Relaxed structures: amorphous Si90Sr10 oxide

A learned potential made each cell by melting and quenching, and set its density. DFT then relaxed only the atoms.

A cell of the glass (O53Si25Sr3), relaxed in r2SCAN:
81
Lattice="10.7307 0 0 0 10.7307 0 0 0 10.7307" pbc="T T T"
Sr 9.77 10.612 0.171
Si 0.27 7.3 0.397
Si 6.17 3.153 0.793
Si 5.771 0.129 0.895
O 5.265 1.724 0.878
O 1.4 0.065 1.039
O 7.409 6.205 0.98
O 7.354 0.214 1.336
O 0.341 5.989 1.332
O 0.151 8.626 1.33
O 7.577 2.771 1.546
O 5.526 4.468 1.521
O 4.872 7.133 1.543
Si 6.041 6.01 1.823
O 5.031 9.819 1.888
Si 1.337 9.563 2.033
O 2.731 8.739 2.22
Si 7.777 1.408 2.421
Si 4.306 8.42 2.415
O 9.342 1.039 2.645
Si 0.305 5.838 2.951
O 1.159 4.499 3.3
O 6.488 6.28 3.342
O 0.531 10.051 3.371
O 9.516 5.641 3.528
O 0.935 7.176 3.581
O 6.798 1.383 3.658
O 0.896 1.872 3.665
Si 10.531 0.694 3.759
O 4.653 7.987 3.955
Si 0.835 3.33 4.37
Si 5.734 6.945 4.612
O 10.018 3.503 4.855
O 7.519 4.366 4.881
Si 9.056 4.807 4.854
Si 1.193 7.718 5.113
O 9.87 0.6 5.215
Si 6.17 1.52 5.197
O 2.154 8.924 5.304
O 5.432 2.982 5.355
O 5.272 5.66 5.51
O 6.75 7.784 5.536
O 5.234 0.333 5.556
O 1.884 3.316 5.578
Si 6.185 4.329 5.817
O 1.682 6.303 5.832
O 10.428 7.98 5.791
O 7.559 1.69 6.08
O 9.255 5.64 6.21
Si 8.711 0.602 6.348
O 8.001 9.905 6.318
Sr 3.205 10.542 6.567
Si 7.295 8.576 6.822
Si 9.781 6.997 6.895
Si 1.771 3.195 7.201
O 6.544 4.267 7.406
Si 1.719 6.146 7.436
O 0.176 3.027 7.506
O 8.485 7.732 7.565
O 9.373 0.868 7.804
O 2.616 1.981 7.765
O 2.163 4.65 7.849
O 6.059 8.882 7.854
O 0.201 6.546 7.964
O 2.766 7.223 8.012
Si 9.936 2.252 8.52
O 8.634 3.193 8.756
Si 7.342 4.137 8.801
O 2.503 9.762 8.936
O 7.791 5.635 9.227
Si 2.762 8.231 9.278
Si 5.745 8.809 9.446
O 10.673 1.759 9.844
O 4.34 8.101 9.786
Sr 2.409 1.245 10.026
O 6.365 3.504 9.96
O 7.066 8.122 10.088
O 5.683 10.324 10.096
Si 7.982 6.795 10.321
O 1.628 7.537 10.277
O 9.535 7.297 10.387

A cell of the glass (O53Si25Sr3), relaxed in r2SCAN:
81
Lattice="10.7307 0 0 0 10.7307 0 0 0 10.7307" pbc="T T T"
Si 5.371 0.643 0.165
O 6.939 0.253 0.292
O 8.685 2.13 0.338
Si 8.527 0.463 0.494
O 3.093 5.461 0.476
Si 1.697 6.116 0.94
O 5.725 6.05 0.947
O 8.865 4.683 1.026
Si 1.778 9.051 1.3
Si 8.502 3.14 1.576
O 5.027 1.218 1.661
O 1.899 7.485 1.761
O 0.349 9.62 1.756
O 0.803 5.081 1.856
O 9.062 0.188 1.989
O 2.895 10.072 1.952
O 6.971 3.109 2.149
Si 10.02 4.814 2.264
O 9.685 3.248 2.704
Si 5.93 1.961 2.753
Si 10.32 10.552 3.048
Sr 6.165 5.716 3.135
O 1.018 0.647 3.44
O 9.406 5.835 3.354
Si 2.41 10.52 3.425
O 6.841 0.908 3.534
O 4.974 2.759 3.804
O 4.05 5.959 4.004
O 2.133 9.065 4.095
O 3.512 0.623 4.242
O 10.271 9.303 4.175
O 9.445 0.849 4.293
Si 7.915 0.739 4.728
Si 4.091 1.949 4.927
Si 9.744 6.217 4.92
Si 0.806 8.604 4.889
O 0.406 7.04 4.97
O 7.533 10.06 5.429
Si 4.258 6.353 5.504
O 8.436 6.972 5.474
O 2.901 2.84 5.557
O 5.88 6.684 5.627
O 10.033 4.84 5.701
O 7.633 1.889 5.895
O 5.05 1.502 6.135
O 3.438 7.627 6.088
O 1.238 9.054 6.415
O 3.913 5.122 6.549
Sr 0.086 1.289 6.553
Si 7.195 6.868 6.59
Si 2.951 3.884 6.828
Si 6.418 1.654 6.967
Si 7.605 9.803 7.033
O 1.415 4.22 7.106
Si 10.551 4.498 7.21
Si 2.481 8.284 7.187
O 7.087 8.328 7.336
O 9.138 10.074 7.481
O 7.382 5.705 7.601
O 6.703 0.255 7.744
O 9.8 3.225 7.771
O 6.239 2.904 8.009
O 3.543 3.079 8.11
O 1.804 7.115 8.091
O 10.281 5.786 8.193
O 3.378 9.211 8.166
O 0.618 0.145 8.495
Si 10.149 9.928 8.806
Si 0.436 6.951 8.927
Si 4.898 3.19 8.972
O 10.334 8.314 9.001
Sr 8.137 4.367 9.202
O 5.037 4.664 9.613
Si 3.661 8.901 9.739
O 4.283 7.396 9.882
O 5.014 1.944 9.991
O 9.266 10.389 10.093
O 0.725 6.368 10.399
O 4.615 10.063 10.362
O 2.203 9.002 10.463
Si 4.569 5.94 10.626

A cell of the glass (O53Si25Sr3), relaxed in r2SCAN:
81
Lattice="10.7307 0 0 0 10.7307 0 0 0 10.7307" pbc="T T T"
O 7.962 1.404 0.022
O 4.635 7.979 0.027
O 7.763 8.011 0.029
O 5.324 2.152 0.054
O 6.027 10.331 0.07
Si 4.583 9.584 0.242
O 3.56 5.604 0.545
Si 10.388 7.051 0.631
O 1.214 6.617 0.674
Si 2.032 5.286 0.951
O 9.558 5.919 1.437
O 10.308 8.468 1.417
Si 0.533 9.817 1.41
O 9.145 3.277 1.504
Sr 8.068 9.808 1.49
O 10.276 0.255 1.81
Sr 3.829 2.661 1.799
O 4.16 9.935 1.787
Si 9.099 4.691 2.358
O 1.713 9.537 2.491
O 1.902 4.875 2.554
O 7.674 4.946 3.007
Si 3.214 9.598 3.088
O 5.249 3.788 3.153
O 1.77 2.046 3.409
O 10.232 4.425 3.533
Sr 9.962 1.556 3.71
Si 6.215 4.845 3.78
O 5.594 6.363 3.821
O 3.626 8.177 3.752
O 7.895 10.576 3.806
Si 0.995 4.975 3.957
O 3.344 0.088 4.18
O 0.97 6.529 4.473
Si 4.907 7.592 4.597
O 5.901 8.867 4.605
Si 2.317 1.282 4.682
Si 7.23 9.733 4.981
O 1.384 4.166 5.317
O 6.642 4.487 5.328
O 1.018 0.576 5.452
O 8.258 8.597 5.54
O 1.507 8.819 5.822
O 2.865 2.192 5.931
Si 0.983 7.279 5.93
O 4.42 7.061 6.079
O 6.833 10.651 6.261
O 5.471 2.268 6.559
Si 6.524 3.535 6.591
Si 2.306 3.58 6.555
O 10.237 7.328 6.582
Si 0.942 10.14 6.583
O 7.807 2.465 6.799
O 3.547 4.599 6.827
Si 9.227 8.586 6.811
O 10.098 9.967 6.843
O 1.969 6.571 6.984
Si 6.67 1.265 7.079
Si 3.538 6.203 7.148
O 6.266 4.381 7.937
O 1.456 3.399 7.985
O 1.703 10.434 7.992
O 8.466 8.586 8.213
O 6.524 0.916 8.631
O 7.896 6.18 8.728
O 3.946 6.488 8.692
Si 6.97 4.992 9.246
Si 8.452 7.526 9.444
Si 1.097 2.97 9.542
Si 2.052 10.727 9.557
O 1.917 1.596 9.838
O 10.236 2.716 9.838
O 10.025 7.156 9.808
O 3.563 10.248 9.896
O 7.88 3.901 10.009
Si 6.367 1.14 10.222
Si 4.503 6.448 10.225
O 5.861 5.593 10.255
O 1.1 9.95 10.61
Si 8.829 2.802 10.681
O 1.609 4.013 10.724

A cell of the glass (O52Si25Sr2), relaxed in r2SCAN:
79
Lattice="10.6175 0 0 0 10.6175 0 0 0 10.6175" pbc="T T T"
O 0.746 3.249 0.071
O 10.373 9.65 0.237
O 4.573 5.954 0.258
O 1.381 5.737 0.501
Si 6.532 0.021 1.166
O 3.886 8.168 1.293
O 6.419 1.6 1.352
O 4.876 3.641 1.352
O 8.078 10.239 1.487
Si 0.373 2.962 1.646
Si 9.492 9.453 1.553
Si 4.214 6.63 1.651
O 9.078 7.904 1.755
O 9.404 3.057 1.884
O 1.018 1.564 2.142
Si 1.45 5.636 2.12
O 5.492 9.994 2.243
Si 5.803 2.735 2.311
O 2.723 10.187 2.289
Si 4.059 9.29 2.444
O 1.122 4.118 2.529
O 2.953 6.036 2.511
O 8.685 5.478 2.671
O 5.414 6.552 2.736
O 10.583 9.863 2.724
Si 1.319 0.166 2.856
O 0.446 6.66 2.914
Si 9.41 6.856 2.926
O 7.015 3.549 2.962
Si 8.603 3.876 3.091
O 4.844 2.12 3.483
O 4.152 8.509 3.911
Si 5.145 7.198 4.203
O 1.622 0.146 4.445
O 9.132 7.609 4.355
O 9.236 3.605 4.488
O 6.582 7.485 4.806
Si 4.88 2.131 5.108
Sr 1.087 7.946 5.129
O 4.362 6.226 5.222
Si 7.945 8.109 5.391
O 7.58 9.678 5.467
O 6.211 1.328 5.553
O 4.975 3.655 5.588
O 3.494 1.483 5.725
Si 2.169 0.572 5.909
O 0.882 5.798 6.201
O 10.32 9.465 6.177
Si 4.654 5.048 6.321
Si 7.24 0.383 6.354
O 8.73 1.043 6.586
O 0.84 1.245 6.627
Sr 9.865 3.738 6.657
O 2.576 9.805 6.698
O 8.281 7.426 6.802
Si 10.127 0.22 6.907
O 3.271 4.858 7.132
O 5.858 5.475 7.29
Si 1.952 5.77 7.363
O 2.551 7.319 7.548
O 7.798 3.631 7.701
O 6.434 10.58 7.707
Si 2.782 8.857 8.037
Si 6.892 4.72 8.346
Si 8.151 7.429 8.419
O 10.081 0.018 8.521
O 1.207 5.034 8.648
O 4.288 9.162 8.587
O 6.853 8.3 8.847
Si 5.871 9.571 8.845
O 7.851 5.941 8.946
O 9.57 8.031 8.978
O 1.541 9.102 9.057
Si 10.549 9.301 9.297
O 5.88 4.134 9.521
O 3.187 3.971 10.022
Si 1.649 4.477 10.102
O 6.022 10.249 10.303
Si 4.679 4.368 10.541

A cell of the glass (O53Si25Sr3), relaxed in r2SCAN:
81
Lattice="10.7307 0 0 0 10.7307 0 0 0 10.7307" pbc="T T T"
O 9.462 1.024 0.077
Si 9.123 2.584 0.152
Si 0.088 0.187 0.337
Si 2.792 1.634 0.278
Si 5.436 8.833 0.273
O 0.301 7.728 0.382
O 2.8 3.231 0.469
O 1.253 1.236 0.595
Si 3.925 4.405 0.564
O 5.381 3.905 0.793
Sr 7.306 4.977 1.196
O 5.139 7.521 1.225
O 5.771 10.04 1.313
O 3.719 0.967 1.391
O 10.547 9.946 1.604
O 9.126 3.099 1.729
O 3.601 5.508 1.759
Si 0.427 8.461 1.865
O 1.981 8.584 2.25
Si 4.772 0.171 2.275
Si 4.603 6.58 2.448
O 5.597 1.251 3.152
O 5.934 5.954 3.237
O 10.418 7.798 3.151
O 3.964 9.938 3.286
Si 8.782 3.007 3.371
O 7.638 4.155 3.576
O 3.831 7.362 3.627
Si 2.919 8.739 3.574
O 8.1 1.624 3.791
O 8.438 6.505 4.007
Si 6.712 0.926 4.267
O 10.035 3.334 4.308
Si 7.157 5.564 4.267
O 6.95 10.072 4.272
Si 9.606 7.493 4.524
O 2.245 8.829 5
O 8.919 8.761 5.234
O 0.441 1.226 5.522
Si 7.327 9.11 5.536
Si 0.107 2.74 5.627
O 1.438 3.733 5.709
O 6.266 7.953 5.658
O 6.217 1.361 5.766
O 6.933 5.321 5.832
O 10.519 6.9 5.755
Sr 4.024 7.799 6.47
Sr 0.953 10.044 6.613
O 7.418 10.064 6.871
O 9.987 3.071 7.034
Si 2.105 4.367 7.018
O 1.878 6.014 7.004
Si 6.541 0.645 7.214
O 3.675 4.166 7.19
Si 0.353 6.578 7.242
Si 7.007 5.685 7.413
O 3.044 9.697 7.748
O 5.455 5.814 7.928
O 7.723 7.04 7.899
O 10.216 5.479 8.036
O 5.273 0.246 8.12
O 7.437 1.692 8.068
O 7.654 4.367 8.134
O 1.381 3.764 8.338
Si 10.485 3.89 8.344
O 0.512 7.865 8.25
Si 4.553 4.57 8.495
Si 7.033 3.04 8.836
O 5.441 3.259 8.806
Si 3.904 10.445 8.855
Si 7.87 7.552 9.478
O 9.087 8.63 9.451
O 3.204 1.032 9.553
Si 10.654 8.454 9.686
O 10.033 3.423 9.827
O 3.767 5.115 9.784
O 0.482 9.99 9.771
O 6.592 8.441 9.961
O 4.223 9.362 10.062
O 7.621 2.898 10.354
O 8.182 6.343 10.408

A cell of the glass (O53Si25Sr3), relaxed in r2SCAN:
81
Lattice="10.7307 0 0 0 10.7307 0 0 0 10.7307" pbc="T T T"
O 6.278 8.849 0.026
Si 1.143 9.846 0.231
O 6.227 0.782 0.316
O 2.27 6.494 0.34
Si 0.121 2.847 0.626
O 1.77 2.854 0.629
O 6.042 3.493 0.629
O 2.608 9.118 0.594
O 6.315 6.221 0.698
Si 6.814 10.125 0.922
O 8.43 10.325 1.005
O 10.441 4.301 1.196
Si 9.244 5.363 1.317
Si 2.535 7.695 1.379
O 9.988 1.802 1.523
Si 6.391 4.825 1.516
O 0.353 10.242 1.599
Si 9.676 0.254 1.847
O 7.928 4.681 1.987
O 3.925 7.363 2.12
O 9.666 6.668 2.175
O 1.325 7.911 2.401
O 6.244 9.808 2.417
O 5.371 5.157 2.75
Si 0.073 7.226 3.156
Si 4.609 6.492 3.307
O 9.328 0.036 3.414
O 0.781 5.978 3.86
Si 6.159 9.173 3.897
O 5.601 7.622 3.976
O 10.171 8.361 4.134
O 3.476 5.98 4.343
Si 9.169 9.579 4.499
O 7.638 9.085 4.585
O 5.243 10.055 4.875
O 0.249 2.353 5.034
Si 1.96 5.842 4.954
Sr 1.45 0.472 5.357
O 9.605 4.655 5.632
O 1.662 4.448 5.65
Si 0.185 3.699 5.848
O 9.683 10.223 5.903
O 1.752 7.083 5.958
O 7.386 6.1 6.059
Si 5.042 0.132 6.336
O 5.86 1.543 6.306
O 3.474 0.417 6.524
Si 8.23 4.859 6.51
O 7.399 3.457 6.554
Sr 5.917 7.724 6.796
Si 6.946 2.148 7.332
Si 9.492 0.209 7.373
Si 2.231 7.575 7.413
O 3.628 8.279 7.399
O 8.235 1.161 7.495
O 0.125 3.525 7.471
O 5.687 10.023 7.537
O 0.181 0.98 7.626
O 1.077 8.663 7.871
O 8.551 4.959 8.141
Si 0.529 2.36 8.462
O 2.281 6.31 8.464
O 9.696 7.228 8.487
O 9.426 9.769 8.47
O 2.123 2.538 8.749
Si 10.476 8.583 8.805
O 6.37 2.383 8.882
Sr 3.57 10.303 8.864
Si 8.565 6.243 9.055
O 7.087 7.028 9.06
O 10.402 2.576 9.822
Si 3.154 6.052 9.79
O 4.53 6.982 9.754
O 1.481 0.26 9.963
O 3.463 4.477 9.981
Si 2.838 2.974 10.128
O 4.142 2.008 10.295
Si 6.043 7.298 10.289
O 0.197 8.648 10.347
Si 5.77 2.207 10.38
O 8.882 5.882 10.577
